Relaxed point defects in NbLiCu2S4 (P31)

Each is one defect in a periodic cell, named by the atoms that it adds and removes. Nearby atoms may have rearranged, and its site needn't be the most stable one. Unless it was free, the lattice is the bulk crystal's, which may come from another functional.

Zr in place of one Nb atom (Cu18Li9Nb8S36Zr, charge +1), loosely relaxed in r2SCAN:
72
Lattice="7.9386 0 -9.78 -3.9693 6.875 -9.78 3.9693 6.875 9.78" pbc="T T T"
S 2.603 7.161 -17.163
Li 2.297 6.775 -14.77
S 4.337 5.437 -14.107
Nb 6.587 11.341 -12.893
Li 4.859 5.437 -11.693
Cu 6.678 8.994 -11.469
S 2.792 4.256 -10.924
S 1.139 8.337 -10.846
S 4.867 7.756 -10.727
S 6.643 11.222 -10.592
S 6.823 4.551 -10.286
Nb 6.72 6.822 -9.759
S -2.422 7.784 -9.618
Zr 0.032 6.833 -9.3
Cu 0.9 9.758 -9.184
Li 4.371 7.841 -8.328
Cu 4.694 1.288 -8.204
Cu -1.515 4.841 -7.858
Cu 6.583 4.772 -7.895
S -1.811 7.184 -7.664
S 2.07 6.993 -7.524
S 6.65 7.037 -7.472
S 8.604 10.314 -7.39
S 4.675 3.471 -7.267
S 4.312 10.118 -7.263
S 0.637 10.734 -7.212
S 0.432 3.734 -7.003
S 8.452 3.733 -6.981
Nb 2.293 9.181 -6.668
Nb 6.606 2.386 -6.516
Li 2.212 6.61 -5.071
Cu 8.415 10.11 -5.081
Cu 4.455 3.277 -4.898
Cu 4.428 9.957 -4.946
Cu 0.531 10.307 -4.824
Cu 0.465 3.281 -4.668
Cu 8.466 3.43 -4.664
S 2.375 9.011 -4.369
S 6.479 2.275 -4.212
S 6.541 8.957 -4.223
S 4.253 5.45 -4.145
S -1.406 9.198 -4.021
S 4.496 12.096 -3.972
S 2.502 2.163 -3.848
S 8.625 5.556 -3.754
S 0.542 5.398 -3.735
Nb 6.542 11.145 -3.451
Nb 2.513 4.348 -3.151
Cu 6.807 8.906 -1.849
Li 4.806 5.63 -1.748
Cu 4.688 11.811 -1.732
Cu 0.761 5.634 -1.439
Cu 8.736 5.608 -1.418
Cu 3 2.21 -1.339
Li 0.933 12.516 -1.243
S 4.945 7.911 -0.886
S 2.722 4.496 -0.815
S 0.655 7.906 -0.817
S 8.682 7.893 -0.807
S 6.766 4.646 -0.569
S 3.02 11.638 -0.389
Nb 6.778 6.878 0.032
Li 0.897 3.26 0.494
Cu 0.71 8.135 1.51
Li 4.796 8.421 1.538
Cu 6.639 4.737 1.808
S 6.757 7.012 2.335
S 2.699 7.195 2.285
Nb 2.572 9.277 3.232
Li 2.543 6.712 4.742
S 2.425 9.07 5.529
S 4.484 5.551 5.885

Zr in place of one Nb atom (Cu18Li9Nb8S36Zr, charge +3), loosely relaxed in r2SCAN:
72
Lattice="7.9386 0 -9.78 -3.9693 6.875 -9.78 3.9693 6.875 9.78" pbc="T T T"
Li 2.289 6.744 -14.841
S 4.352 5.425 -14.209
Nb 6.578 11.344 -12.882
Li 4.962 5.486 -11.81
Cu 6.685 8.983 -11.489
Cu 0.897 4.883 -11.371
S 2.974 4.195 -10.951
S 1.173 8.397 -10.862
S 4.862 7.767 -10.749
S 6.665 11.199 -10.584
S 6.787 4.55 -10.255
Nb 6.702 6.828 -9.769
S -2.379 7.705 -9.74
Cu 0.981 9.907 -9.26
Zr 0.146 6.976 -9.225
Li 8.198 2.754 -9.133
Li 4.414 7.979 -8.343
Cu 4.688 1.334 -8.244
Cu -1.434 4.802 -7.899
Cu 6.53 4.814 -7.86
S -1.912 7.116 -7.772
S 6.63 0.412 -7.492
S 2.116 7.035 -7.493
S 6.65 7.087 -7.486
S 8.639 10.299 -7.422
S 4.632 3.503 -7.228
S 4.318 10.211 -7.179
S 0.44 3.733 -6.983
S 8.406 3.779 -6.956
Nb 2.307 9.231 -6.628
Nb 6.573 2.442 -6.474
Cu 8.425 10.081 -5.13
Li 2.162 6.638 -5.022
Cu 4.408 3.27 -4.883
Cu 4.4 10.028 -4.867
Cu 0.503 10.326 -4.823
Cu 0.449 3.247 -4.623
Cu 8.436 3.418 -4.632
S 6.544 8.954 -4.254
S 2.352 9.054 -4.334
S 6.452 2.248 -4.187
S 4.216 5.454 -4.161
S -1.416 9.205 -4.03
S 2.502 2.15 -3.815
S 4.531 12.1 -3.82
S 0.505 5.362 -3.698
S 8.595 5.535 -3.709
Nb 6.609 11.13 -3.466
Nb 2.501 4.349 -3.129
Cu 6.857 8.865 -1.902
Li 4.824 5.608 -1.786
Cu 0.75 5.569 -1.385
Cu 8.728 5.557 -1.374
Cu 3.004 2.205 -1.344
Li 0.955 12.435 -1.318
S 4.969 7.915 -0.945
S 2.723 4.466 -0.809
S 0.652 7.872 -0.847
S 8.688 7.852 -0.804
S 6.752 4.629 -0.499
S 3.183 11.732 -0.328
Nb 6.759 6.881 0.037
Cu 0.737 8.12 1.464
Li 4.793 8.484 1.457
Cu 6.633 4.803 1.883
S 2.729 7.196 2.214
S 6.732 7.085 2.33
S 4.605 3.869 2.573
Nb 2.589 9.242 3.218
Li 2.497 6.644 4.682
S 2.412 9.017 5.5
S 4.459 5.57 5.885

Zr in place of one Nb atom (Cu18Li9Nb8S36Zr, charge +2, atomic moments summing to 0.8 μB), loosely relaxed in r2SCAN:
72
Lattice="7.9386 0 -9.78 -3.9693 6.875 -9.78 3.9693 6.875 9.78" pbc="T T T"
S 2.601 7.15 -17.155
Li 2.267 6.773 -14.755
S 4.328 5.436 -14.117
Nb 6.585 11.341 -12.887
Li 4.885 5.446 -11.708
Cu 6.677 8.991 -11.472
S 2.837 4.217 -10.914
S 1.161 8.366 -10.858
S 4.868 7.754 -10.726
S 6.647 11.217 -10.587
S 6.834 4.551 -10.283
Nb 6.723 6.822 -9.761
S -2.395 7.803 -9.633
Zr 0.077 6.916 -9.278
Cu 0.945 9.815 -9.212
Li 4.394 7.871 -8.32
Cu 4.701 1.279 -8.211
Cu -1.483 4.823 -7.886
Cu 6.593 4.769 -7.893
S -1.845 7.165 -7.694
S 2.079 7.009 -7.525
S 6.66 7.041 -7.473
S 8.611 10.315 -7.385
S 4.691 3.466 -7.272
S 4.316 10.141 -7.23
S 0.637 10.734 -7.21
S 0.429 3.727 -7.014
S 8.461 3.734 -6.972
Nb 2.297 9.192 -6.657
Nb 6.618 2.379 -6.513
Li 2.202 6.616 -5.073
Cu 8.422 10.11 -5.08
Cu 4.463 3.282 -4.913
Cu 4.417 9.969 -4.914
Cu 0.526 10.312 -4.821
Cu 0.467 3.273 -4.657
Cu 8.465 3.429 -4.66
S 2.364 9.011 -4.361
S 6.479 2.274 -4.21
S 4.252 5.457 -4.176
S 6.544 8.951 -4.229
S -1.407 9.199 -4.019
S 4.488 12.075 -3.889
S 2.513 2.165 -3.848
S 0.539 5.395 -3.74
S 8.619 5.551 -3.742
Nb 6.556 11.13 -3.442
Nb 2.521 4.36 -3.165
Cu 6.82 8.878 -1.862
Li 4.837 5.626 -1.787
Cu 4.721 11.739 -1.65
Cu 3.025 2.234 -1.368
Cu 0.769 5.634 -1.441
Cu 8.73 5.592 -1.409
Li 0.888 12.541 -1.27
S 4.946 7.901 -0.9
S 2.74 4.508 -0.829
S 0.657 7.906 -0.825
S 8.681 7.877 -0.802
S 6.766 4.635 -0.545
S 3.027 11.706 -0.373
Nb 6.77 6.872 0.041
Li 0.911 3.286 0.502
Cu 0.715 8.132 1.502
Li 4.789 8.416 1.52
Cu 6.641 4.751 1.837
S 6.751 7.026 2.341
S 2.698 7.195 2.272
Nb 2.572 9.263 3.236
Li 2.533 6.692 4.733
S 2.428 9.062 5.527
S 4.48 5.556 5.89
